Relaxed point defects in BeSiAsP (Cc)

Each is one defect in a periodic cell, named by the atoms that it adds and removes. Nearby atoms may have rearranged, and its site needn't be the most stable one. Unless it was free, the lattice is the bulk crystal's, which may come from another functional.

V in place of one Si atom (As12Be12P12Si11V, charge -2, atomic moments summing to 2.3 μB), loosely relaxed in r2SCAN:
48
Lattice="-3.6728 -7.3898 5.2068 3.6728 -7.3898 -5.2068 7.4113 -3.6949 5.2037" pbc="T T T"
As 3.643 -8.19 -3.884
Be 1.838 -8.316 -2.577
Si 5.609 -8.25 -2.601
V 2.057 -4.521 -2.607
P 1.97 -10.073 -1.354
As 5.521 -10.24 -1.339
As 1.791 -6.544 -1.239
Si 0.155 -10.229 -0.027
Be 3.698 -10.088 -0.008
Si 7.463 -10.14 -0.002
Si 3.734 -6.557 -0.003
Be -0.003 -6.445 0.044
Si 0.119 -2.769 0.046
P 0.243 -12.078 1.138
P 7.519 -12.019 1.277
As 3.713 -11.93 1.302
P 3.811 -8.378 1.333
As -0.028 -8.3 1.316
As 7.365 -8.248 1.301
P 0.098 -4.663 1.288
As 3.688 -4.58 1.296
Be 5.567 -15.746 2.621
Be 1.848 -12.072 2.577
Si 5.681 -11.967 2.588
Be -1.84 -8.431 2.623
Be 5.562 -8.39 2.608
Si 1.939 -8.284 2.597
Be 1.839 -4.697 2.592
Si -1.712 -4.567 2.617
Si 5.64 -4.576 2.602
As -1.805 -6.561 3.847
As 5.571 -13.902 3.907
P 1.938 -13.798 3.905
As 1.837 -10.229 3.916
P 5.677 -10.131 3.909
As 5.58 -6.528 3.908
P 1.972 -6.431 3.901
P -1.745 -10.039 4.038
Be 7.447 -17.503 5.138
Be 3.683 -13.83 5.198
Si 3.819 -10.221 5.204
Si 0.12 -6.504 5.206
Be 3.734 -6.394 5.206
Be 0.007 -10.07 5.264
P 3.819 -12.072 6.503
P 0.147 -8.324 6.54
As 3.732 -8.253 6.507
P 1.979 -10.115 9.098

V in place of one Si atom (As12Be12P12Si11V, atomic moments summing to 1 μB), loosely relaxed in r2SCAN:
48
Lattice="-3.6728 -7.3898 5.2068 3.6728 -7.3898 -5.2068 7.4113 -3.6949 5.2037" pbc="T T T"
As 3.655 -8.221 -3.885
Si 5.626 -8.267 -2.606
V 1.966 -4.553 -2.583
As 5.523 -10.228 -1.32
P 1.963 -10.104 -1.32
As 1.854 -6.557 -1.264
Si 0.125 -10.181 -0.023
Si 7.477 -10.213 -0.019
Be 3.7 -10.098 0
Si 3.81 -6.532 0.016
Si 0.09 -2.781 0.038
P 0.147 -12.037 1.224
P 7.495 -12.051 1.287
As 3.688 -11.943 1.296
P 3.829 -8.371 1.318
As 0.007 -8.261 1.314
As 7.393 -8.263 1.26
P 0.11 -4.666 1.29
As 3.695 -4.568 1.302
Be 5.559 -15.76 2.623
Be 1.851 -12.073 2.61
Be 9.234 -12.073 2.589
Si 5.654 -11.961 2.593
Be 5.558 -8.362 2.63
Si 1.966 -8.274 2.607
Be 1.854 -4.688 2.599
Si -1.73 -4.568 2.59
Si 5.658 -4.576 2.591
As 5.565 -13.902 3.9
P 1.97 -13.814 3.899
As 1.855 -10.223 3.908
P 5.665 -10.122 3.903
As -1.824 -6.527 3.886
As 5.561 -6.511 3.911
P 1.966 -6.425 3.901
P -1.736 -10.057 3.989
Be 7.422 -17.512 5.176
Be 3.713 -13.778 5.186
Si 3.818 -10.199 5.204
Be 0.042 -10.085 5.246
Be 7.397 -10.118 5.219
Si 0.123 -6.513 5.21
Be 3.714 -6.408 5.203
P 3.834 -12.051 6.495
P 0.146 -8.343 6.528
As 3.713 -8.25 6.509
Be 5.581 -12.08 7.793
P 1.991 -10.127 9.104

V in place of one Si atom (As12Be12P12Si11V, charge +1), relaxed in HSE06:
48
Lattice="-3.6728 -7.3898 5.2068 3.6728 -7.3898 -5.2068 7.4113 -3.6949 5.2037" pbc="T T T"
As 3.669 -8.235 -3.892
Si 5.64 -8.276 -2.602
V 1.967 -4.561 -2.577
As 5.526 -10.227 -1.303
P 1.961 -10.113 -1.299
As 1.851 -6.553 -1.315
Si 0.105 -10.179 -0.02
Si 7.496 -10.23 -0.016
Be 3.702 -10.099 0.008
Si 3.822 -6.509 0.013
Si 0.081 -2.806 0.02
P 7.493 -12.059 1.294
P 0.134 -12.043 1.277
As 3.679 -11.942 1.296
P 3.822 -8.361 1.303
As 7.423 -8.276 1.322
As 0.015 -8.245 1.297
P 0.116 -4.667 1.299
As 3.685 -4.552 1.303
Be 5.556 -15.761 2.611
Be 1.874 -12.072 2.635
Be 9.239 -12.106 2.565
Si 5.645 -11.959 2.593
Be 5.539 -8.352 2.638
Si 1.969 -8.264 2.607
Be 1.858 -4.686 2.609
Si -1.736 -4.573 2.595
Si 5.654 -4.569 2.594
P 5.669 -17.503 3.896
As 5.554 -13.911 3.894
P 1.988 -13.822 3.91
As 1.861 -10.219 3.902
P -1.739 -10.066 3.931
P 5.659 -10.114 3.896
As -1.836 -6.528 3.906
As 5.546 -6.509 3.907
P 1.969 -6.42 3.904
Be 7.407 -17.524 5.186
Be 3.732 -13.768 5.196
Si 3.817 -10.193 5.207
Be 0.054 -10.096 5.228
Be 7.383 -10.094 5.206
Si 0.126 -6.515 5.211
Be 3.709 -6.41 5.204
P 3.827 -12.048 6.496
P 0.143 -8.358 6.513
As 3.711 -8.242 6.51
Be 5.579 -12.052 7.763

V in place of one Si atom (As12Be12P12Si11V, atomic moments summing to 1 μB), relaxed in HSE06:
48
Lattice="-3.6728 -7.3898 5.2068 3.6728 -7.3898 -5.2068 7.4113 -3.6949 5.2037" pbc="T T T"
As 3.658 -8.222 -3.888
Si 5.63 -8.266 -2.603
V 1.97 -4.547 -2.585
As 5.52 -10.232 -1.321
P 1.965 -10.094 -1.319
As 1.845 -6.547 -1.272
Si 0.124 -10.189 -0.023
Si 7.479 -10.208 -0.018
Be 3.701 -10.095 0.002
Si 3.806 -6.528 0.015
Be -0.011 -6.422 0.016
Si 0.091 -2.789 0.032
P 0.144 -12.048 1.225
P 7.497 -12.048 1.288
As 3.68 -11.94 1.294
P 3.83 -8.37 1.321
As 0.006 -8.262 1.313
As 7.398 -8.259 1.271
P 0.108 -4.668 1.294
As 3.691 -4.563 1.304
Be 5.562 -15.756 2.62
Be 1.848 -12.07 2.609
Be 9.238 -12.064 2.587
Si 5.651 -11.959 2.59
Be 5.564 -8.365 2.626
Si 1.967 -8.272 2.612
Be 1.852 -4.687 2.6
Si -1.73 -4.569 2.6
Si 5.655 -4.575 2.597
As 5.561 -13.903 3.898
P 1.971 -13.808 3.899
As 1.853 -10.226 3.909
P 5.671 -10.119 3.901
As -1.829 -6.538 3.886
As 5.558 -6.518 3.909
P 1.97 -6.42 3.905
P -1.733 -10.058 3.983
Be 7.421 -17.513 5.175
Be 3.714 -13.788 5.189
Si 3.822 -10.205 5.205
Be 0.039 -10.087 5.242
Si 0.123 -6.515 5.21
Be 3.718 -6.407 5.206
P 3.829 -12.06 6.496
P 0.148 -8.349 6.528
As 3.715 -8.249 6.508
Be 5.58 -12.084 7.788
P 1.992 -10.12 9.102

V in place of one Si atom (As12Be12P12Si11V, charge -1, atomic moments summing to 1.8 μB), relaxed in HSE06:
48
Lattice="-3.6728 -7.3898 5.2068 3.6728 -7.3898 -5.2068 7.4113 -3.6949 5.2037" pbc="T T T"
As 3.655 -8.211 -3.889
Be 1.838 -8.36 -2.598
Si 5.626 -8.258 -2.604
V 1.969 -4.55 -2.59
As 5.52 -10.236 -1.333
P 1.972 -10.092 -1.335
As 1.829 -6.579 -1.264
Be 0.028 -13.795 -0.03
Si 0.148 -10.209 -0.017
Si 7.465 -10.183 -0.009
Be 3.703 -10.098 -0.002
Si 3.776 -6.544 0.008
Be 0.003 -6.438 0.02
Si 0.117 -2.77 0.024
P 0.193 -12.048 1.218
P 7.51 -12.043 1.285
As 3.703 -11.94 1.302
P 3.816 -8.376 1.329
As -0.012 -8.275 1.315
As 7.34 -8.255 1.275
P 0.106 -4.662 1.28
As 3.687 -4.568 1.296
Be 5.569 -15.751 2.629
Be 1.859 -12.069 2.587
Si 5.671 -11.967 2.595
Be 5.552 -8.381 2.613
Si 1.951 -8.278 2.606
Be 1.844 -4.688 2.591
Si -1.72 -4.564 2.602
Si 5.647 -4.575 2.6
P 5.66 -17.508 3.903
As 5.57 -13.905 3.914
P 1.954 -13.802 3.897
As 1.848 -10.228 3.909
P 5.674 -10.125 3.907
As -1.821 -6.534 3.87
As 5.567 -6.522 3.91
P 1.968 -6.423 3.902
P -1.723 -10.023 3.986
Be 3.693 -13.81 5.195
Si 3.82 -10.212 5.204
Be 0.022 -10.074 5.244
Si 0.122 -6.512 5.211
Be 3.723 -6.403 5.204
P 3.822 -12.064 6.499
P 0.156 -8.342 6.537
As 3.721 -8.251 6.507
Be 5.572 -12.081 7.808

V in place of one Si atom (As12Be12P12Si11V, charge -3, atomic moments summing to 2.2 μB), loosely relaxed in HSE06:
48
Lattice="-3.6728 -7.3898 5.2068 3.6728 -7.3898 -5.2068 7.4113 -3.6949 5.2037" pbc="T T T"
As 3.647 -8.183 -3.884
V 2.112 -4.515 -2.663
Be 1.84 -8.287 -2.575
Si 5.624 -8.245 -2.595
P 1.977 -10.05 -1.371
As 5.523 -10.248 -1.345
As 1.791 -6.512 -1.248
Si 0.172 -10.224 -0.031
Be 3.699 -10.086 -0.013
Si 7.459 -10.143 0.01
Be 0.005 -6.453 0.045
Si 3.732 -6.546 0.016
Si 0.108 -2.769 0.051
P 0.317 -12.09 1.102
P 7.512 -12.024 1.287
As 3.709 -11.92 1.293
P 3.813 -8.392 1.33
As -0.021 -8.302 1.323
As 7.356 -8.238 1.323
P 0.097 -4.672 1.287
As 3.678 -4.558 1.292
Be 5.564 -15.75 2.629
Be 1.862 -12.078 2.582
Si 5.672 -11.964 2.601
Be -1.845 -8.447 2.623
Be 5.551 -8.399 2.61
Si 1.953 -8.284 2.62
Be 1.836 -4.697 2.594
Si -1.717 -4.558 2.611
Si 5.624 -4.577 2.615
As -1.802 -6.57 3.825
P 5.655 -17.498 3.897
As 5.566 -13.914 3.916
P 1.931 -13.789 3.902
As 1.831 -10.245 3.913
P 5.674 -10.124 3.918
As 5.561 -6.541 3.913
P 1.964 -6.415 3.903
P -1.761 -10.059 4.022
Be 7.462 -17.513 5.129
Be 3.663 -13.834 5.211
Si 3.815 -10.225 5.214
Si 0.117 -6.516 5.219
Be 3.721 -6.388 5.212
Be -0.012 -10.069 5.251
P 3.805 -12.08 6.509
P 0.154 -8.346 6.535
As 3.717 -8.246 6.503

V in place of one Si atom (As12Be12P12Si11V, charge -2, atomic moments summing to 2.4 μB), relaxed in HSE06:
48
Lattice="-3.6728 -7.3898 5.2068 3.6728 -7.3898 -5.2068 7.4113 -3.6949 5.2037" pbc="T T T"
As 3.643 -8.196 -3.884
V 2.12 -4.503 -2.664
Be 1.845 -8.301 -2.571
Si 5.612 -8.252 -2.599
P 1.981 -10.063 -1.366
As 5.522 -10.235 -1.331
As 1.78 -6.524 -1.253
Si 0.176 -10.223 -0.034
Be 3.697 -10.095 -0.005
Si 7.456 -10.147 0.016
Si 3.726 -6.556 -0.007
Be 0 -6.454 0.042
Si 0.109 -2.759 0.038
P 0.329 -12.086 1.1
P 7.525 -12.03 1.285
As 3.72 -11.939 1.31
P 3.803 -8.378 1.335
As -0.034 -8.305 1.317
As 7.348 -8.247 1.331
P 0.096 -4.66 1.286
As 3.677 -4.578 1.292
Be 5.562 -15.748 2.634
Be 1.87 -12.073 2.586
Si 5.689 -11.97 2.595
Be -1.846 -8.426 2.624
Be 5.544 -8.391 2.613
Si 1.935 -8.288 2.599
Be 1.837 -4.688 2.594
Si -1.718 -4.559 2.608
Si 5.633 -4.575 2.6
As -1.8 -6.556 3.833
P 5.648 -17.51 3.904
As 5.574 -13.905 3.924
P 1.934 -13.803 3.906
As 1.83 -10.226 3.919
P 5.665 -10.134 3.918
As 5.563 -6.522 3.911
P 1.966 -6.432 3.9
P -1.758 -10.035 4.021
Be 7.461 -17.515 5.131
Be 3.673 -13.842 5.21
Si 3.808 -10.222 5.213
Si 0.119 -6.509 5.208
Be 3.725 -6.397 5.207
Be -0.013 -10.066 5.254
P 3.813 -12.075 6.505
P 0.148 -8.331 6.545
As 3.718 -8.253 6.511
